Relaxed crystal structures

Cs2SiSe3 (C2/m), relaxed in PBE:
{"group": "C2/m", "cell": {"a": 14.57, "b": 7.51, "c": 10.662, "beta": 125.54}, "sites": [["Cs", "4i", 0.3036, 0.5, 0.1783], ["Cs", "4i", 0.085, 0.5, 0.3667], ["Si", "4i", 0.1127, 0, 0.1737], ["Se", "4i", 0.285, 0, 0.2222], ["Se", "4i", 0.1086, 0, 0.3804], ["Se", "4g", 0, 0.2324, 0]]}

Cs4ZrSe4 (P-421c), no spin, relaxed in PBE:
{"group": "P-42_1c", "cell": {"a": 9.705, "c": 8.631}, "sites": [["Zr", "2a", 0, 0, 0], ["Se", "8e", 0.0757, 0.2071, 0.1621], ["Cs", "8e", 0.4171, 0.2041, 0.96]]}
